Relaxed structures from a DFT study of the aqueous equilibrium [SnCl5(H2O)]⁻ + Cl⁻ ⇌ [SnCl6]²⁻ + H2O

They can include metastable forms and fragments. Learned potentials proposed many of the starting structures.

A dissolved species (6 Cl and 1 Sn atoms, charge -2, singlet), relaxed in B3LYP-D4 in a continuum of water:
7
pbc="F F F"
Sn 0 0 0
Cl 0.449 -1.673 1.791
Cl -0.448 1.673 -1.791
Cl -1.898 -1.389 -0.821
Cl -1.551 1.217 1.524
Cl 1.897 1.389 0.82
Cl 1.551 -1.216 -1.524

A dissolved species with 12 outer waters (6 Cl, 24 H, 12 O and 1 Sn atoms, charge -2, singlet), relaxed in B3LYP-D4 in a continuum of water:
43
pbc="F F F"
Sn 2.751 0.87 0.789
Cl 2.389 -1.422 1.658
Cl 3.106 3.136 -0.144
Cl 0.291 1.181 0.375
Cl 2.408 1.803 3.065
Cl 5.182 0.626 1.209
Cl 3.023 -0.126 -1.483
O -3.335 0.39 -2.669
H -3.53 -0.047 -1.807
H -3.108 -0.353 -3.28
O -3.829 -0.94 -0.277
H -4.147 -0.36 0.431
H -2.919 -1.209 0.002
O -1.158 2.014 -2.526
H -1.95 1.414 -2.545
H -0.777 1.899 -1.639
O -0.617 -1.963 2.993
H -0.693 -1.035 3.316
H 0.33 -2.039 2.779
O -0.591 0.7 3.841
H -1.238 1.245 3.366
H 0.28 1.031 3.541
O -2.622 -1.655 -4.385
H -3.027 -2.498 -4.131
H -1.648 -1.775 -4.221
O 0.905 0.795 -3.864
H 0.145 1.255 -3.426
H 1.567 0.702 -3.155
O 0.722 -2.648 -1.394
H 1.447 -2.021 -1.223
H 0.014 -2.376 -0.766
O -1.245 -1.626 0.326
H -0.805 -0.755 0.26
H -1.118 -1.856 1.281
O 5.547 3.822 2.054
H 4.778 3.961 1.475
H 5.667 2.857 2.011
O -0.799 0.926 6.623
H -0.741 0.843 5.645
H -1.301 0.147 6.904
O 0.046 -1.845 -3.972
H 0.25 -2.162 -3.06
H 0.354 -0.907 -3.977
